Relaxed structures: I4/mmm TiAl3(101) on P-3m1 HfS2(0001)

5 cells of TiAl3(101) on 8 of HfS2(0001), with [1-3-1] along [11-20]; the film is strained by +4.1% and −1.8% in the plane and −0.4% along its normal. The learned potential PET-MAD placed the film on the substrate, for up to three pairs of terminations. DFT then relaxed up to 6 Å on each side of the interface, with the rest of the substrate held and the rest of the film rigid, and the same atoms of each slab alone.

The interface (60 Al, 32 Hf, 64 S and 20 Ti atoms), relaxed in r2SCAN+rVV10:
176
Lattice="7.2596 0 0 0 12.5741 0 0 0 48" pbc="T T F"
S 1.813 1.04 6.502
S 5.443 1.04 6.502
S 3.628 4.183 6.502
S 7.258 4.183 6.502
S 1.813 7.327 6.502
S 5.443 7.327 6.502
S 3.628 10.47 6.502
S 7.258 10.47 6.502
Hf 1.81 3.13 7.938
Hf 5.439 3.13 7.938
Hf 3.624 6.273 7.938
Hf 7.254 6.273 7.938
Hf 1.81 9.417 7.938
Hf 5.439 9.417 7.938
Hf 3.624 12.56 7.938
Hf 7.254 12.56 7.938
S 3.626 2.088 9.372
S 7.256 2.088 9.372
S 1.812 5.232 9.372
S 5.441 5.232 9.372
S 3.626 8.375 9.372
S 7.256 8.375 9.372
S 1.812 11.519 9.372
S 5.441 11.519 9.372
S 1.815 1.048 12.383
S 5.445 1.048 12.383
S 0 4.191 12.383
S 3.63 4.191 12.383
S 1.815 7.335 12.383
S 5.445 7.335 12.383
S 0 10.478 12.383
S 3.63 10.478 12.383
Hf 0 0 13.819
Hf 3.63 0 13.819
Hf 1.815 3.143 13.819
Hf 5.445 3.143 13.819
Hf 0 6.287 13.819
Hf 3.63 6.287 13.819
Hf 1.815 9.431 13.819
Hf 5.445 9.431 13.819
S 0 2.096 15.255
S 3.63 2.096 15.255
S 1.815 5.239 15.255
S 5.445 5.239 15.255
S 0 8.383 15.255
S 3.63 8.383 15.255
S 1.815 11.526 15.255
S 5.445 11.526 15.255
S 1.815 1.048 18.268
S 5.445 1.048 18.268
S 0 4.191 18.268
S 3.63 4.191 18.268
S 1.815 7.335 18.268
S 5.445 7.335 18.268
S 0 10.478 18.268
S 3.63 10.478 18.268
Hf 0 0 19.704
Hf 3.63 0 19.704
Hf 1.815 3.143 19.704
Hf 5.445 3.143 19.704
Hf 0 6.287 19.704
Hf 3.63 6.287 19.704
Hf 1.815 9.431 19.704
Hf 5.445 9.431 19.704
S 0 2.096 21.14
S 3.63 2.096 21.14
S 1.815 5.239 21.14
S 5.445 5.239 21.14
S 0 8.383 21.14
S 3.63 8.383 21.14
S 1.815 11.526 21.14
S 5.445 11.526 21.14
S 0.067 10.38 23.999
S 3.543 10.432 23.967
S 5.555 7.147 24.11
S 5.47 1.236 24.224
S 1.828 1.272 24.238
S 1.883 7.227 24.194
S 0.086 4.042 24.468
S 3.689 3.995 24.622
Hf 5.408 9.354 25.242
Hf 0.032 12.553 25.325
Hf 3.623 12.556 25.314
Hf 3.726 6.199 25.541
Hf 1.827 9.384 25.53
Hf 0.117 6.168 25.669
Hf 1.729 3.189 26.221
Hf 5.654 3.168 26.155
S 5.445 11.389 26.69
S 7.154 8.414 26.975
S 3.75 8.528 27.029
S 1.828 11.476 26.968
S 3.788 1.714 27.187
S 0.008 1.448 27.312
S 1.994 5.511 27.3
S 5.506 5.586 27.285
Al 6.782 3.933 28.678
Al 2.154 1.804 28.844
Al 3.756 6.596 28.855
Al 0.898 9.216 28.9
Al 5.151 11.567 28.94
Ti 5.039 1.9 29.39
Ti 6.435 6.897 29.38
Ti 0.605 12.095 29.357
Ti 2.069 4.441 29.503
Ti 3.546 9.312 29.497
Al 4.744 4.692 30.378
Al 1.81 7.299 30.434
Al 6.186 9.77 30.433
Al 3.198 12.401 30.361
Al 0.34 2.298 30.561
Al 0.143 5.142 31.219
Al 5.991 0.123 31.275
Al 3.096 2.626 31.258
Al 4.569 7.618 31.271
Al 1.66 10.272 31.264
Al 2.825 5.398 32.113
Al 7.176 7.928 32.141
Al 4.265 10.469 32.11
Al 1.355 0.39 32.151
Al 5.678 2.905 32.166
Ti 4.003 0.711 32.97
Ti 1.102 3.253 32.986
Ti 5.463 5.74 32.979
Ti 2.563 8.283 32.952
Ti 6.915 10.78 32.977
Al 6.654 1.037 33.877
Al 3.745 3.561 33.879
Al 0.856 6.064 33.861
Al 5.204 8.591 33.864
Al 2.305 11.094 33.873
Al 2.062 1.36 34.729
Al 6.418 3.875 34.729
Al 3.514 6.39 34.729
Al 0.61 8.905 34.729
Al 4.966 11.419 34.729
Al 4.73 1.666 35.591
Al 1.826 4.181 35.591
Al 6.181 6.696 35.591
Al 3.278 9.21 35.591
Al 0.374 11.725 35.591
Ti 0.125 1.987 36.464
Ti 4.481 4.502 36.464
Ti 1.577 7.016 36.464
Ti 5.933 9.531 36.464
Ti 3.029 12.046 36.464
Al 2.78 2.322 37.32
Al 7.136 4.837 37.32
Al 4.232 7.351 37.32
Al 1.329 9.866 37.32
Al 5.684 12.381 37.32
Al 1.085 0.108 38.18
Al 5.441 2.623 38.18
Al 2.537 5.138 38.18
Al 6.893 7.653 38.18
Al 3.989 10.168 38.18
Al 3.748 0.417 39.009
Al 0.844 2.932 39.009
Al 5.2 5.447 39.009
Al 2.296 7.962 39.009
Al 6.652 10.477 39.009
Ti 6.419 0.755 39.94
Ti 3.516 3.27 39.94
Ti 0.612 5.785 39.94
Ti 4.968 8.3 39.94
Ti 2.064 10.814 39.94
Al 1.737 1.022 40.773
Al 6.093 3.536 40.773
Al 3.189 6.051 40.773
Al 0.285 8.566 40.773
Al 4.641 11.081 40.773
Al 4.252 1.084 41.504
Al 1.349 3.599 41.504
Al 5.704 6.114 41.504
Al 2.801 8.629 41.504
Al 7.156 11.143 41.504

The strained slab of I4/mmm TiAl3(101) alone (60 Al and 20 Ti atoms), relaxed in r2SCAN+rVV10:
80
Lattice="7.2596 0 0 0 12.5741 0 0 0 25.92" pbc="T T F"
Al 2.414 1.677 6.534
Al 6.77 4.191 6.534
Al 3.866 6.706 6.534
Al 0.962 9.221 6.534
Al 5.318 11.735 6.534
Ti 5.031 1.895 7.298
Ti 2.127 4.41 7.298
Ti 6.483 6.925 7.298
Ti 3.579 9.44 7.298
Ti 0.675 11.954 7.298
Al 0.415 2.25 8.145
Al 4.77 4.765 8.145
Al 1.867 7.279 8.145
Al 6.222 9.794 8.146
Al 3.318 12.309 8.145
Al 6.008 0.064 9.06
Al 3.104 2.579 9.06
Al 0.2 5.093 9.06
Al 4.556 7.609 9.06
Al 1.652 10.123 9.06
Al 1.403 0.365 9.915
Al 5.758 2.88 9.915
Al 2.855 5.395 9.915
Al 7.21 7.909 9.915
Al 4.306 10.424 9.915
Ti 4.06 0.695 10.802
Ti 1.156 3.21 10.802
Ti 5.512 5.725 10.802
Ti 2.608 8.239 10.802
Ti 6.964 10.754 10.802
Al 6.715 1.023 11.672
Al 3.812 3.538 11.672
Al 0.908 6.053 11.672
Al 5.263 8.568 11.672
Al 2.36 11.082 11.672
Al 2.117 1.343 12.543
Al 6.473 3.858 12.543
Al 3.569 6.373 12.543
Al 0.665 8.888 12.543
Al 5.021 11.402 12.543
Al 4.784 1.649 13.405
Al 1.88 4.164 13.405
Al 6.236 6.679 13.405
Al 3.332 9.194 13.405
Al 0.428 11.709 13.405
Ti 0.18 1.97 14.278
Ti 4.535 4.485 14.278
Ti 1.632 7 14.278
Ti 5.987 9.514 14.278
Ti 3.083 12.029 14.278
Al 2.835 2.305 15.134
Al 7.191 4.82 15.134
Al 4.287 7.335 15.134
Al 1.383 9.849 15.134
Al 5.739 12.364 15.134
Al 1.14 0.092 15.994
Al 5.496 2.607 15.994
Al 2.592 5.121 15.994
Al 6.948 7.636 15.994
Al 4.044 10.151 15.994
Al 3.803 0.401 16.823
Al 0.899 2.915 16.823
Al 5.255 5.43 16.823
Al 2.351 7.945 16.823
Al 6.706 10.46 16.823
Ti 6.474 0.738 17.754
Ti 3.57 3.253 17.754
Ti 0.666 5.768 17.754
Ti 5.022 8.283 17.754
Ti 2.118 10.798 17.754
Al 1.792 1.005 18.588
Al 6.147 3.52 18.588
Al 3.244 6.034 18.588
Al 0.34 8.549 18.588
Al 4.696 11.064 18.588
Al 4.307 1.067 19.319
Al 1.403 3.582 19.319
Al 5.759 6.097 19.319
Al 2.855 8.612 19.319
Al 7.211 11.127 19.319

The interface (60 Al, 32 Hf, 64 S and 20 Ti atoms), relaxed in r2SCAN+rVV10:
176
Lattice="7.2596 0 0 0 12.5741 0 0 0 50.4" pbc="T T F"
S 1.813 1.04 7.443
S 5.443 1.04 7.443
S 3.628 4.183 7.443
S 7.258 4.183 7.443
S 1.813 7.327 7.443
S 5.443 7.327 7.443
S 3.628 10.47 7.443
S 7.258 10.47 7.443
Hf 1.81 3.13 8.878
Hf 5.439 3.13 8.878
Hf 3.624 6.273 8.878
Hf 7.254 6.273 8.878
Hf 1.81 9.417 8.878
Hf 5.439 9.417 8.878
Hf 3.624 12.56 8.878
Hf 7.254 12.56 8.878
S 3.626 2.088 10.313
S 7.256 2.088 10.313
S 1.812 5.232 10.313
S 5.441 5.232 10.313
S 3.626 8.375 10.313
S 7.256 8.375 10.313
S 1.812 11.519 10.313
S 5.441 11.519 10.313
S 1.815 1.048 13.324
S 5.445 1.048 13.324
S 0 4.191 13.324
S 3.63 4.191 13.324
S 1.815 7.335 13.324
S 5.445 7.335 13.324
S 0 10.478 13.324
S 3.63 10.478 13.324
Hf 0 0 14.76
Hf 3.63 0 14.76
Hf 1.815 3.143 14.76
Hf 5.445 3.143 14.76
Hf 0 6.287 14.76
Hf 3.63 6.287 14.76
Hf 1.815 9.431 14.76
Hf 5.445 9.431 14.76
S 0 2.096 16.196
S 3.63 2.096 16.196
S 1.815 5.239 16.196
S 5.445 5.239 16.196
S 0 8.383 16.196
S 3.63 8.383 16.196
S 1.815 11.526 16.196
S 5.445 11.526 16.196
S 1.815 1.048 19.209
S 5.445 1.048 19.209
S 0 4.191 19.209
S 3.63 4.191 19.209
S 1.815 7.335 19.209
S 5.445 7.335 19.209
S 0 10.478 19.209
S 3.63 10.478 19.209
Hf 0 0 20.645
Hf 3.63 0 20.645
Hf 1.815 3.143 20.645
Hf 5.445 3.143 20.645
Hf 0 6.287 20.645
Hf 3.63 6.287 20.645
Hf 1.815 9.431 20.645
Hf 5.445 9.431 20.645
S 0 2.096 22.081
S 3.63 2.096 22.081
S 1.815 5.239 22.081
S 5.445 5.239 22.081
S 0 8.383 22.081
S 3.63 8.383 22.081
S 1.815 11.526 22.081
S 5.445 11.526 22.081
S 0.004 4.179 24.929
S 1.865 1.009 25.022
S 5.459 1.007 25.002
S 3.62 4.151 24.973
S 1.848 7.315 24.985
S 5.43 7.341 24.96
S 0.056 10.45 25.032
S 3.671 10.453 25.065
Hf 0.027 0.035 26.41
Hf 1.77 3.162 26.384
Hf 5.473 3.182 26.383
Hf 3.645 6.246 26.396
Hf 7.235 6.293 26.355
Hf 1.834 9.373 26.439
Hf 5.514 9.399 26.43
Hf 3.677 12.566 26.439
S 7.252 2.098 27.887
S 3.617 2.158 27.904
S 1.747 5.248 27.908
S 5.46 5.23 27.861
S 0.03 8.345 27.912
S 3.729 8.304 27.94
S 5.508 11.573 27.95
S 1.873 11.472 27.955
Al 3.282 2.622 30.234
Al 0.569 5.292 30.173
Al 4.593 7.724 30.199
Al 1.897 10.534 30.243
Al 6.046 12.525 30.204
Al 0.007 7.955 30.9
Al 5.9 2.779 31.038
Al 3.056 5.359 31.048
Al 1.438 0.492 31.086
Al 4.427 10.401 31.099
Ti 5.633 5.69 31.796
Ti 4.113 0.655 31.935
Ti 1.235 3.224 31.907
Ti 2.61 8.293 31.879
Ti 7.051 10.727 31.939
Al 1.004 6.066 32.746
Al 6.777 1.005 32.806
Al 3.918 3.517 32.782
Al 5.349 8.531 32.757
Al 2.429 11.107 32.819
Al 6.567 3.854 33.624
Al 3.681 6.364 33.597
Al 0.739 8.867 33.632
Al 2.193 1.344 33.654
Al 5.105 11.379 33.654
Al 4.868 1.658 34.514
Al 1.976 4.183 34.491
Al 6.325 6.666 34.488
Al 3.419 9.189 34.494
Al 0.509 11.718 34.522
Ti 0.267 1.991 35.383
Ti 4.634 4.498 35.376
Ti 1.729 7.007 35.356
Ti 6.08 9.517 35.37
Ti 3.173 12.044 35.38
Al 2.926 2.316 36.25
Al 0.022 4.831 36.25
Al 4.378 7.346 36.25
Al 1.474 9.861 36.25
Al 5.83 12.376 36.25
Al 1.242 0.113 37.119
Al 5.598 2.628 37.119
Al 2.694 5.143 37.119
Al 7.05 7.657 37.119
Al 4.146 10.172 37.119
Al 3.91 0.419 37.981
Al 1.006 2.934 37.981
Al 5.362 5.449 37.981
Al 2.458 7.963 37.981
Al 6.814 10.478 37.981
Ti 6.566 0.755 38.839
Ti 3.662 3.27 38.839
Ti 0.758 5.785 38.839
Ti 5.114 8.3 38.839
Ti 2.21 10.814 38.839
Al 1.958 1.09 39.715
Al 6.314 3.604 39.715
Al 3.41 6.119 39.715
Al 0.506 8.634 39.715
Al 4.862 11.149 39.715
Al 4.629 1.398 40.546
Al 1.725 3.913 40.546
Al 6.081 6.428 40.546
Al 3.177 8.943 40.546
Al 0.273 11.457 40.546
Al 0.065 1.736 41.474
Al 4.421 4.251 41.474
Al 1.517 6.766 41.474
Al 5.873 9.281 41.474
Al 2.969 11.795 41.474
Ti 2.698 2.07 42.296
Ti 7.054 4.585 42.296
Ti 4.15 7.1 42.296
Ti 1.246 9.614 42.296
Ti 5.602 12.129 42.296
Al 5.316 2.289 43.073
Al 2.412 4.803 43.073
Al 6.768 7.318 43.073
Al 3.864 9.833 43.073
Al 0.96 12.348 43.073

The strained slab of I4/mmm TiAl3(101) alone (60 Al and 20 Ti atoms), relaxed in r2SCAN+rVV10:
80
Lattice="7.2596 0 0 0 12.5741 0 0 0 25.92" pbc="T T F"
Al 6.338 0.388 6.556
Al 3.435 2.903 6.556
Al 0.53 5.416 6.556
Al 4.886 7.932 6.556
Al 1.983 10.448 6.556
Al 1.59 0.447 7.269
Al 5.946 2.962 7.269
Al 3.042 5.477 7.269
Al 0.138 7.991 7.269
Al 4.494 10.506 7.269
Ti 4.178 0.723 8.122
Ti 1.274 3.237 8.123
Ti 5.629 5.753 8.122
Ti 2.726 8.268 8.122
Ti 7.082 10.782 8.122
Al 6.845 1.056 9.064
Al 3.941 3.571 9.064
Al 1.037 6.086 9.064
Al 5.393 8.601 9.064
Al 2.489 11.116 9.064
Al 2.256 1.377 9.886
Al 6.612 3.892 9.886
Al 3.708 6.406 9.886
Al 0.804 8.921 9.886
Al 5.16 11.436 9.886
Al 4.902 1.67 10.76
Al 1.998 4.185 10.76
Al 6.354 6.7 10.76
Al 3.45 9.214 10.76
Al 0.546 11.729 10.76
Ti 0.302 2.001 11.63
Ti 4.658 4.516 11.63
Ti 1.754 7.031 11.63
Ti 6.11 9.546 11.63
Ti 3.206 12.06 11.63
Al 2.951 2.332 12.502
Al 0.047 4.846 12.502
Al 4.403 7.361 12.502
Al 1.499 9.876 12.502
Al 5.855 12.391 12.502
Al 1.268 0.128 13.371
Al 5.623 2.643 13.371
Al 2.72 5.158 13.371
Al 7.075 7.673 13.371
Al 4.172 10.188 13.371
Al 3.935 0.434 14.233
Al 1.031 2.949 14.233
Al 5.387 5.464 14.233
Al 2.483 7.979 14.233
Al 6.839 10.493 14.233
Ti 6.591 0.77 15.09
Ti 3.687 3.285 15.09
Ti 0.783 5.8 15.09
Ti 5.139 8.315 15.09
Ti 2.235 10.83 15.09
Al 1.983 1.105 15.966
Al 6.339 3.62 15.966
Al 3.435 6.135 15.966
Al 0.531 8.649 15.966
Al 4.887 11.164 15.966
Al 4.654 1.414 16.798
Al 1.75 3.928 16.798
Al 6.106 6.443 16.798
Al 3.202 8.958 16.798
Al 0.298 11.473 16.798
Al 0.09 1.751 17.726
Al 4.446 4.266 17.726
Al 1.542 6.781 17.726
Al 5.898 9.296 17.726
Al 2.994 11.811 17.726
Ti 2.724 2.085 18.547
Ti 7.079 4.6 18.547
Ti 4.176 7.115 18.547
Ti 1.272 9.63 18.547
Ti 5.627 12.144 18.547
Al 5.341 2.304 19.325
Al 2.437 4.819 19.325
Al 6.793 7.334 19.325
Al 3.889 9.848 19.325
Al 0.985 12.363 19.325
